Relaxed surfaces of BaSrTeZnO6 (P4/nmm)

Miller indices refer to the conventional cell with roughly a = 5.7 Å, c = 8.0 Å. A slab's termination, or an adsorbate's site, needn't be the most stable one. Unless it was free, the lattice is the bulk crystal's, which may come from another functional.

A (101) slab (6 Ba, 36 O, 6 Sr, 6 Te and 6 Zn atoms), relaxed in r2SCAN+rVV10:
60
Lattice="5.6699 0 0 0 9.8229 0 0 0 29.6636" pbc="T T F"
Zn 4.252 8.887 8.552
O 0.117 7.934 8.728
O 2.718 7.934 8.728
Ba 4.252 5.507 8.89
O 2.875 3.111 9.135
O 5.63 3.111 9.135
O 4.252 0.768 9.194
Sr 1.417 1.082 9.198
O 1.417 5.688 9.25
Te 1.417 7.369 10.055
Te 4.252 2.429 10.202
O 1.417 9.098 10.912
Ba 1.417 4.122 11.308
O 4.252 4.071 11.286
O 0.033 6.828 11.323
O 2.802 6.828 11.323
O 2.908 1.634 11.37
O 5.597 1.634 11.37
Sr 4.252 9.013 11.561
Zn 4.252 5.789 12.439
Zn 1.417 0.778 12.494
O 2.875 9.649 13.639
O 5.63 9.649 13.639
Ba 4.252 2.497 13.677
O 0.056 4.93 13.725
O 2.779 4.93 13.725
Sr 1.417 7.323 13.676
O 1.417 2.52 13.826
O 4.252 7.352 13.767
Te 1.417 4.161 14.836
Te 4.252 8.944 14.827
O 4.252 0.762 15.838
O 1.417 5.753 15.897
O 2.891 8.175 15.939
O 5.614 8.175 15.939
Ba 1.417 0.786 15.986
O 0.04 3.456 16.025
O 2.795 3.456 16.025
Sr 4.252 5.782 15.988
Zn 4.252 2.504 17.169
Zn 1.417 7.316 17.225
Sr 1.417 4.092 18.103
O 0.073 1.649 18.294
O 2.762 1.649 18.294
O 2.868 6.277 18.34
O 5.637 6.277 18.34
O 1.417 9.034 18.377
Ba 4.252 8.983 18.355
O 4.252 4.007 18.751
Te 1.417 0.853 19.462
Te 4.252 5.736 19.608
O 4.252 7.418 20.413
O 0.04 0.171 20.528
O 2.795 0.171 20.528
Sr 4.252 2.2 20.465
O 1.417 2.514 20.469
Ba 1.417 7.598 20.773
O 2.952 5.171 20.936
O 5.553 5.171 20.936
Zn 1.417 4.219 21.112

A (201) slab (8 Ba, 48 O, 8 Sr, 8 Te and 8 Zn atoms), relaxed in r2SCAN+rVV10:
80
Lattice="5.6699 0 0 0 17.0151 0 0 0 27.8129" pbc="T T F"
O 0.022 4.728 8.047
O 2.813 4.728 8.047
Zn 4.252 0.665 8.505
Sr 1.417 2.747 8.598
O 4.252 2.488 8.719
O 0.094 16.757 8.963
O 2.741 16.757 8.963
Te 4.252 4.415 9.168
Ba 1.417 6.195 9.737
O 4.252 6.317 9.849
Ba 4.252 14.367 9.789
O 1.417 14.702 10.06
Te 1.417 16.544 10.362
O 2.912 3.949 10.558
O 5.593 3.949 10.558
O 1.417 1.445 10.742
O 2.861 12.083 10.71
O 5.644 12.083 10.71
Zn 4.252 7.976 10.862
Sr 4.252 1.523 11.348
O 4.252 9.801 11.405
Sr 1.417 10.136 11.519
O 0.033 16.368 11.735
O 2.802 16.368 11.735
Zn 1.417 3.324 11.835
Te 4.252 11.713 11.9
O 0.119 7.566 11.963
O 2.716 7.566 11.963
O 4.252 13.628 12.466
Ba 1.417 13.673 12.499
Ba 4.252 5.213 12.58
O 1.417 5.305 12.728
Zn 4.252 15.595 13.063
O 2.869 2.675 13.21
O 5.636 2.675 13.21
Te 1.417 7.145 13.29
O 2.92 11.271 13.272
O 5.584 11.271 13.272
Sr 1.417 0.377 13.758
O 4.252 0.499 13.934
O 1.417 8.959 13.879
Sr 4.252 9.08 14.054
Te 4.252 2.313 14.522
O 0.086 15.201 14.541
O 2.749 15.201 14.541
O 0.034 6.783 14.603
O 2.801 6.783 14.603
Zn 1.417 10.878 14.75
O 4.252 4.153 15.085
Ba 1.417 4.245 15.233
O 1.417 12.845 15.347
Ba 4.252 12.799 15.314
O 2.954 1.892 15.85
O 5.551 1.892 15.85
Te 1.417 14.76 15.913
Zn 4.252 6.134 15.978
O 2.868 10.105 16.078
O 5.637 10.105 16.078
Sr 4.252 16.337 16.294
O 1.417 16.671 16.408
Sr 1.417 7.934 16.465
Zn 1.417 1.482 16.951
O 4.252 8.012 17.071
O 0.026 14.389 17.103
O 2.809 14.389 17.103
O 0.077 5.509 17.255
O 2.758 5.509 17.255
Te 4.252 9.929 17.45
O 4.252 11.771 17.753
O 1.417 3.14 17.964
Ba 1.417 12.105 18.024
Ba 4.252 3.263 18.076
Te 1.417 5.043 18.645
O 2.929 9.716 18.85
O 5.576 9.716 18.85
O 1.417 6.969 19.094
Sr 4.252 6.711 19.215
Zn 1.417 8.793 19.308
O 2.857 4.73 19.766
O 5.648 4.73 19.766

A (100) slab (4 Ba, 24 O, 4 Sr, 4 Te and 4 Zn atoms), relaxed in r2SCAN+rVV10:
40
Lattice="5.6699 0 0 0 8.0213 0 0 0 27.0291" pbc="T T F"
O 0.039 5.904 8.04
O 2.796 5.904 8.04
Ba 1.417 7.871 9.096
O 4.252 0.009 9.231
Te 4.252 5.947 9.175
O 4.252 3.953 9.385
Sr 1.417 4.25 9.387
Zn 4.252 1.985 9.508
O 0.116 2.033 10.676
O 2.719 2.033 10.676
O 2.928 5.986 10.668
O 5.577 5.986 10.668
O 1.417 3.959 12.036
O 1.417 0.107 12.11
Te 1.417 2.042 12.075
Sr 4.252 4.075 12.097
Zn 1.417 6.022 12.116
Ba 4.252 7.973 12.076
O 0.043 2.103 13.416
O 2.792 2.103 13.416
O 2.878 5.918 13.613
O 5.627 5.918 13.613
Zn 4.252 1.999 14.913
Sr 1.417 3.946 14.932
O 4.252 7.914 14.919
Ba 1.417 0.048 14.953
O 4.252 4.062 14.993
Te 4.252 5.979 14.954
O 0.093 2.035 16.361
O 2.742 2.035 16.361
O 2.951 5.989 16.353
O 5.553 5.989 16.353
Zn 1.417 6.036 17.521
Sr 4.252 3.771 17.642
O 1.417 4.068 17.644
O 1.417 8.012 17.798
Ba 4.252 0.15 17.933
Te 1.417 2.075 17.855
O 2.873 2.118 18.989
O 5.631 2.118 18.989

A (102) slab (8 Ba, 48 O, 8 Sr, 8 Te and 8 Zn atoms), relaxed in r2SCAN+rVV10 with the first 36 atoms held:
80
Lattice="5.6699 0 0 0 13.89 0 0 0 30.5156" pbc="T T F"
O 4.252 5.725 12.72
Zn 1.417 2.304 12.793
Ba 1.417 5.789 12.811
Sr 1.417 12.734 12.811
Te 1.417 9.291 12.852
O 4.252 12.763 12.852
O 2.89 1.074 13.604
O 5.615 1.074 13.604
O 0.055 8.191 13.656
O 2.78 8.191 13.656
Ba 4.252 3.475 14.449
O 1.417 10.391 14.408
Sr 4.252 10.42 14.449
Te 4.252 13.864 14.408
O 1.417 3.54 14.54
Zn 4.252 6.961 14.467
O 2.89 12.74 15.178
O 5.615 12.74 15.178
O 0.055 5.786 15.357
O 2.78 5.786 15.357
O 4.252 1.096 15.994
Ba 1.417 1.161 16.086
Te 1.417 4.662 16.126
Sr 1.417 8.106 16.086
O 4.252 8.134 16.126
Zn 1.417 11.565 16.067
O 0.055 3.562 16.93
O 2.78 3.562 16.93
O 2.89 10.335 16.879
O 5.615 10.335 16.879
Zn 4.252 2.332 17.742
O 1.417 5.762 17.682
Sr 4.252 5.791 17.723
Te 4.252 9.235 17.682
Ba 4.252 12.736 17.723
O 1.417 12.801 17.814
Ba 4.252 12.446 7.996
O 1.417 12.455 8.084
O 0.087 0.891 8.278
O 2.748 0.891 8.278
Zn 4.252 1.925 8.497
Te 1.417 13.881 9.366
O 4.252 10.409 9.466
O 4.252 3.396 9.57
Ba 1.417 10.401 9.683
Sr 1.417 3.687 9.771
O 2.864 5.614 10.386
O 5.641 5.614 10.386
O 0.042 12.972 10.381
O 2.793 12.972 10.381
O 1.417 1.365 10.723
Te 4.252 4.608 11.132
Ba 4.252 8.055 11.078
Zn 4.252 11.501 11.127
O 1.417 8.234 11.272
Sr 4.252 1.078 11.367
O 2.913 3.42 11.937
O 5.591 3.42 11.937
O 0.071 10.463 12.103
O 2.764 10.463 12.103
O 0.003 8.08 18.391
O 2.832 8.08 18.391
O 0.081 1.231 18.569
O 2.753 1.231 18.569
Sr 1.417 3.493 19.106
Zn 1.417 6.936 19.237
O 4.252 10.347 19.198
Te 1.417 0.083 19.409
Ba 1.417 10.5 19.374
O 4.252 3.253 19.671
O 2.894 5.595 20.04
O 5.611 5.595 20.04
O 0.039 12.997 20.195
O 2.796 12.997 20.195
Sr 4.252 0.969 20.807
O 1.417 1.481 20.918
Te 4.252 4.628 20.938
Zn 1.417 3.038 21.993
O 3.015 3.92 22.18
O 5.49 3.92 22.18

A (001) slab (4 Ba, 24 O, 4 Sr, 4 Te and 4 Zn atoms), relaxed in r2SCAN+rVV10:
40
Lattice="5.6699 0 0 0 5.6699 0 0 0 31.8426" pbc="T T F"
O 1.417 1.417 7.957
Ba 1.417 4.252 8.1
Te 1.417 1.417 9.836
O 0.076 2.851 9.933
O 2.759 2.851 9.933
O 0.076 5.654 9.933
O 2.759 5.654 9.933
Zn 4.252 4.252 10.065
O 1.417 1.417 11.766
Sr 4.252 1.417 11.805
Sr 1.417 4.252 11.914
O 4.252 4.252 11.992
Zn 1.417 1.417 13.841
O 2.887 2.889 13.842
O 5.617 2.889 13.842
O 2.887 5.616 13.842
O 5.617 5.616 13.842
Te 4.252 4.252 13.885
O 4.252 4.252 15.815
Ba 4.252 1.417 15.911
Ba 1.417 4.252 15.931
O 1.417 1.417 16.028
O 0.052 0.054 18.001
O 2.782 0.054 18.001
Te 1.417 1.417 17.958
O 0.052 2.781 18.001
O 2.782 2.781 18.001
Zn 4.252 4.252 18.001
O 1.417 1.417 19.85
Sr 4.252 1.417 19.929
Sr 1.417 4.252 20.037
O 4.252 4.252 20.076
Zn 1.417 1.417 21.778
O 2.911 0.016 21.91
O 5.593 0.016 21.91
O 2.911 2.819 21.91
O 5.593 2.819 21.91
Te 4.252 4.252 22.007
Ba 4.252 1.417 23.743
O 4.252 4.252 23.886

A (101) slab (12 Ba, 72 O, 12 Sr, 12 Te and 12 Zn atoms), relaxed in r2SCAN+rVV10 with the first 44 atoms held:
120
Lattice="9.8229 0 0 0 11.3397 0 0 0 29.7164" pbc="T T F"
Zn 0.803 4.252 12.53
Zn 0.803 9.922 12.53
Zn 5.752 1.417 12.556
Zn 5.752 7.087 12.556
O 9.737 0.055 13.705
Ba 2.459 1.417 13.701
O 7.411 1.417 13.729
O 9.737 2.78 13.705
Sr 7.371 4.252 13.701
O 9.737 5.725 13.705
Ba 2.459 7.087 13.701
O 7.411 7.087 13.729
O 9.737 8.449 13.705
Sr 7.371 9.922 13.701
O 4.941 2.89 13.787
O 2.551 4.252 13.765
O 4.941 5.615 13.787
O 4.941 8.56 13.787
O 2.551 9.922 13.765
O 4.941 11.284 13.787
Te 8.968 1.417 14.829
Te 8.968 7.087 14.829
Te 4.138 4.252 14.887
Te 4.138 9.922 14.887
O 8.164 0.055 15.93
O 8.164 2.78 15.93
O 8.164 5.725 15.93
O 8.164 8.449 15.93
O 0.732 1.417 15.951
Sr 5.734 1.417 16.016
O 3.368 2.89 16.011
Ba 0.823 4.252 16.016
O 5.694 4.252 15.987
O 3.368 5.615 16.011
O 0.732 7.087 15.951
Sr 5.734 7.087 16.016
O 3.368 8.56 16.011
Ba 0.823 9.922 16.016
O 5.694 9.922 15.987
O 3.368 11.284 16.011
Zn 2.479 1.417 17.186
Zn 7.353 4.252 17.16
Zn 2.479 7.087 17.186
Zn 7.353 9.922 17.16
Zn 4.056 9.965 8.513
Zn 9.058 7.265 8.651
O 1.001 7.674 8.834
O 7.84 8.651 8.774
O 2.918 11.322 8.936
Ba 5.875 1.647 8.971
Ba 5.674 6.889 9.012
O 3.53 8.284 8.997
O 3.29 2.74 9.134
O 5.938 4.356 9.148
O 2.961 5.665 9.113
O 5.774 10.299 9.1
O 8.27 2.918 9.243
Sr 0.87 4.059 9.227
O 8.477 5.612 9.223
Sr 0.661 10.233 9.242
O 0.806 1.522 9.273
O 8.245 11.322 9.305
Te 2.393 7.138 10.103
Te 2.442 1.442 10.173
Te 7.353 9.936 10.178
Te 7.464 4.26 10.252
O 6.497 8.493 11.141
O 4.068 1.268 11.242
O 1.34 5.929 11.199
O 1.775 8.606 11.19
O 8.951 9.583 11.231
Sr 8.988 1.48 11.315
Ba 4.111 4.253 11.274
O 3.952 6.999 11.308
O 1.616 0.089 11.35
O 1.748 2.848 11.382
O 6.587 2.907 11.371
O 6.713 5.673 11.366
O 8.933 4.217 11.481
Ba 4.119 9.918 11.514
O 6.711 11.177 11.513
Sr 8.931 7.03 11.615
Sr 4.174 4.31 18.101
O 6.394 0.163 18.203
Ba 8.986 1.422 18.202
O 4.172 7.122 18.235
O 6.519 8.432 18.346
O 1.534 8.492 18.335
O 9.153 4.341 18.409
O 6.392 5.667 18.35
Ba 8.994 7.087 18.442
Sr 4.117 9.86 18.402
O 1.667 11.25 18.366
O 4.154 1.757 18.486
O 1.507 2.734 18.526
O 1.942 5.411 18.517
O 9.037 10.072 18.475
O 6.608 2.847 18.575
Te 5.752 1.403 19.538
Te 5.642 7.08 19.465
Te 0.841 9.898 19.543
Te 0.889 4.202 19.614
O 4.861 0.018 20.411
O 2.476 9.817 20.443
Sr 2.621 1.106 20.474
O 4.628 5.728 20.493
Sr 2.412 7.281 20.489
O 4.835 8.422 20.474
O 7.331 1.041 20.616
O 0.322 5.674 20.604
O 7.167 6.983 20.568
O 9.815 8.6 20.583
O 9.575 3.056 20.72
Ba 7.431 4.451 20.704
Ba 7.23 9.693 20.746
O 0.364 0.018 20.78
O 5.265 2.689 20.942
O 2.281 3.665 20.883
Zn 4.047 4.075 21.066
Zn 9.049 1.375 21.203

A (101) slab (10 Ba, 60 O, 10 Sr, 10 Te and 10 Zn atoms), relaxed in r2SCAN+rVV10 with the first 38 atoms held:
100
Lattice="5.6699 0 0 0 9.8229 0 0 0 38.9235" pbc="T T F"
O 4.252 0.732 15.925
O 2.89 8.164 15.903
O 5.615 8.164 15.903
Ba 1.417 0.823 15.989
O 0.055 3.368 15.985
O 2.78 3.368 15.985
O 1.417 5.694 15.961
Sr 4.252 5.734 15.989
Zn 1.417 7.353 17.134
Zn 4.252 2.479 17.16
Sr 1.417 4.098 18.304
O 4.252 4.138 18.333
O 2.89 6.464 18.309
O 5.615 6.464 18.309
Ba 4.252 9.009 18.304
O 0.055 1.668 18.39
O 2.78 1.668 18.39
O 1.417 9.101 18.369
Te 4.252 5.695 19.433
Te 1.417 0.865 19.491
O 2.89 4.892 20.533
O 5.615 4.892 20.533
O 0.055 0.095 20.615
O 2.78 0.095 20.615
O 1.417 2.421 20.591
Sr 4.252 2.462 20.619
O 4.252 7.282 20.555
Ba 1.417 7.373 20.619
Zn 1.417 4.081 21.764
Zn 4.252 9.029 21.79
Sr 1.417 0.825 22.934
O 2.89 3.192 22.939
O 5.615 3.192 22.939
Ba 4.252 5.737 22.934
O 4.252 0.866 22.963
O 1.417 5.828 22.999
O 0.055 8.218 23.02
O 2.78 8.218 23.02
Zn 4.252 8.912 8.555
O 0.115 7.959 8.748
O 2.72 7.959 8.748
Ba 4.252 5.525 8.901
O 4.252 0.813 9.131
O 2.87 3.142 9.143
O 5.634 3.142 9.143
Sr 1.417 1.091 9.198
O 1.417 5.705 9.244
Te 1.417 7.379 10.063
Te 4.252 2.442 10.191
O 1.417 9.098 10.937
O 2.913 1.62 11.343
O 5.592 1.62 11.343
Ba 1.417 4.133 11.311
O 4.252 4.066 11.309
O 0.034 6.824 11.327
O 2.801 6.824 11.327
Sr 4.252 9.021 11.561
Zn 1.417 0.811 12.495
Zn 4.252 5.785 12.451
Ba 4.252 2.502 13.674
Sr 1.417 7.313 13.658
O 4.252 7.394 13.724
O 2.88 9.7 13.659
O 5.624 9.7 13.659
O 1.417 2.539 13.761
O 0.057 4.955 13.758
O 2.778 4.955 13.758
Te 4.252 8.957 14.816
Te 1.417 4.138 14.853
Te 4.252 2.421 24.07
Te 1.417 7.425 24.107
O 2.892 1.605 25.166
O 5.613 1.605 25.166
O 4.252 4.021 25.162
Ba 1.417 4.057 25.249
O 1.417 8.989 25.2
O 0.045 6.682 25.264
O 2.789 6.682 25.264
Sr 4.252 9.069 25.265
Zn 4.252 5.748 26.429
Zn 1.417 0.774 26.473
Sr 1.417 7.362 27.362
Ba 4.252 2.427 27.613
O 1.417 2.494 27.614
O 0.078 4.94 27.58
O 2.757 4.94 27.58
O 2.869 9.559 27.597
O 5.636 9.559 27.597
O 4.252 7.284 27.987
Te 1.417 4.118 28.732
Te 4.252 9.004 28.86
O 4.252 0.855 29.679
Sr 4.252 5.469 29.725
O 0.036 3.418 29.78
O 2.799 3.418 29.78
O 1.417 5.747 29.793
Ba 1.417 1.034 30.023
O 2.95 8.423 30.176
O 5.555 8.423 30.176
Zn 1.417 7.47 30.368

A (101) slab (20 Ba, 120 O, 20 Sr, 20 Te and 20 Zn atoms), relaxed in r2SCAN+rVV10 with the first 76 atoms held:
200
Lattice="9.8229 0 0 0 11.3397 0 0 0 38.9763" pbc="T T F"
O 8.164 0.055 15.93
O 8.164 2.78 15.93
O 8.164 5.725 15.93
O 8.164 8.449 15.93
O 0.732 1.417 15.951
Sr 5.734 1.417 16.016
O 3.368 2.89 16.011
Ba 0.823 4.252 16.016
O 5.694 4.252 15.987
O 3.368 5.615 16.011
O 0.732 7.087 15.951
Sr 5.734 7.087 16.016
O 3.368 8.56 16.011
Ba 0.823 9.922 16.016
O 5.694 9.922 15.987
O 3.368 11.284 16.011
Zn 2.479 1.417 17.186
Zn 7.353 4.252 17.16
Zn 2.479 7.087 17.186
Zn 7.353 9.922 17.16
O 6.464 0.055 18.335
Ba 9.009 1.417 18.331
O 6.464 2.78 18.335
Sr 4.098 4.252 18.331
O 6.464 5.725 18.335
Ba 9.009 7.087 18.331
O 6.464 8.449 18.335
Sr 4.098 9.922 18.331
O 4.138 1.417 18.359
O 1.668 2.89 18.417
O 9.101 4.252 18.395
O 1.668 5.615 18.417
O 4.138 7.087 18.359
O 1.668 8.56 18.417
O 9.101 9.922 18.395
O 1.668 11.284 18.417
Te 5.695 1.417 19.459
Te 0.865 4.252 19.517
Te 5.695 7.087 19.459
Te 0.865 9.922 19.517
O 4.892 0.055 20.56
Sr 2.462 1.417 20.646
O 7.282 1.417 20.581
O 4.892 2.78 20.56
O 0.095 2.89 20.641
O 2.421 4.252 20.617
Ba 7.373 4.252 20.646
O 0.095 5.615 20.641
O 4.892 5.725 20.56
Sr 2.462 7.087 20.646
O 7.282 7.087 20.581
O 4.892 8.449 20.56
O 0.095 8.56 20.641
O 2.421 9.922 20.617
Ba 7.373 9.922 20.646
O 0.095 11.284 20.641
Zn 9.029 1.417 21.816
Zn 4.081 4.252 21.79
Zn 9.029 7.087 21.816
Zn 4.081 9.922 21.79
O 3.192 0.055 22.965
O 0.866 1.417 22.989
Ba 5.737 1.417 22.961
O 3.192 2.78 22.965
O 8.218 2.89 23.047
Sr 0.825 4.252 22.961
O 5.828 4.252 23.025
O 8.218 5.615 23.047
O 3.192 5.725 22.965
O 0.866 7.087 22.989
Ba 5.737 7.087 22.961
O 3.192 8.449 22.965
O 8.218 8.56 23.047
Sr 0.825 9.922 22.961
O 5.828 9.922 23.025
O 8.218 11.284 23.047
Zn 4.06 9.96 8.528
Zn 9.048 7.302 8.672
O 7.821 8.682 8.712
O 1.004 7.672 8.81
Ba 5.891 1.663 8.924
O 2.913 11.325 8.904
Ba 5.682 6.879 8.98
O 3.54 8.266 8.959
O 3.306 2.739 9.117
O 5.953 4.357 9.143
O 2.958 5.658 9.101
O 5.768 10.339 9.117
O 8.291 2.939 9.216
Sr 0.878 4.071 9.225
Sr 0.66 10.242 9.203
O 0.814 1.532 9.255
O 8.479 5.641 9.252
O 8.244 11.334 9.315
Te 2.452 1.439 10.15
Te 2.395 7.141 10.079
Te 7.48 4.259 10.248
Te 7.354 9.929 10.164
O 6.494 8.466 11.086
O 4.081 1.253 11.217
O 1.343 5.943 11.192
O 1.806 8.621 11.159
O 8.969 9.532 11.173
O 1.614 0.091 11.329
Sr 9.008 1.487 11.298
O 6.606 2.88 11.339
Ba 4.123 4.245 11.261
O 3.961 6.991 11.283
O 1.766 2.845 11.368
O 6.712 5.641 11.383
O 8.951 4.197 11.482
Ba 4.13 9.917 11.53
O 6.744 11.141 11.544
Sr 8.914 7.007 11.646
Zn 5.78 1.399 12.499
Zn 0.836 4.252 12.541
Zn 5.712 7.063 12.51
Zn 0.766 9.919 12.469
O 9.681 0.02 13.675
Ba 2.464 1.426 13.671
O 9.767 2.762 13.72
Sr 7.35 4.199 13.701
O 9.726 5.717 13.733
Ba 2.465 7.089 13.655
O 7.415 7.145 13.721
O 9.772 8.437 13.704
Sr 7.367 9.947 13.747
O 7.384 1.462 13.761
O 4.914 2.894 13.761
O 2.543 4.302 13.754
O 4.961 5.628 13.795
O 4.952 8.568 13.774
O 2.547 9.919 13.779
O 4.939 11.293 13.808
Te 8.967 1.416 14.82
Te 4.136 4.257 14.874
Te 8.97 7.089 14.851
Te 4.132 9.926 14.899
Te 2.427 1.414 24.078
Te 7.412 4.25 24.126
Te 2.423 7.082 24.102
Te 7.415 9.923 24.156
O 1.621 0.047 25.169
O 4.013 1.421 25.197
Sr 9.016 1.392 25.23
O 1.608 2.772 25.202
O 6.656 5.623 25.243
O 1.599 5.712 25.181
O 4.016 7.037 25.222
O 1.646 8.445 25.215
O 8.998 9.878 25.216
O 6.611 2.903 25.272
O 8.967 4.195 25.255
Ba 4.095 4.25 25.321
Sr 9.032 7.141 25.276
O 6.615 8.578 25.256
Ba 4.095 9.913 25.306
O 6.701 11.32 25.302
Zn 5.724 7.088 26.435
Zn 5.793 1.42 26.508
Zn 0.848 4.277 26.466
Zn 0.78 9.941 26.477
Sr 7.468 4.333 27.331
O 9.639 0.199 27.433
Ba 2.43 1.423 27.447
O 7.432 7.143 27.494
O 9.671 5.699 27.593
O 4.794 8.495 27.609
O 9.777 8.46 27.637
O 4.946 11.249 27.647
O 2.599 4.349 27.693
Ba 2.437 7.095 27.716
Sr 7.375 9.853 27.678
O 7.414 1.807 27.804
O 4.754 2.718 27.817
O 5.216 5.397 27.784
O 2.479 10.086 27.76
O 0.066 2.874 27.89
Te 8.903 7.08 28.728
Te 9.028 1.411 28.812
Te 4.107 9.901 28.826
Te 4.165 4.199 28.897
O 8.139 0.006 29.661
O 7.904 5.699 29.724
O 5.746 9.807 29.721
Sr 5.899 1.098 29.773
O 0.607 6.983 29.834
Sr 5.682 7.268 29.751
O 8.092 8.401 29.76
O 0.792 1.001 29.86
O 3.601 5.682 29.876
O 3.254 8.601 29.859
O 3.02 3.073 30.017
Ba 0.878 4.461 29.996
O 3.647 0.015 30.072
Ba 0.669 9.677 30.053
O 5.555 3.668 30.166
O 8.561 2.658 30.265
Zn 7.335 4.038 30.305
Zn 2.5 1.379 30.448
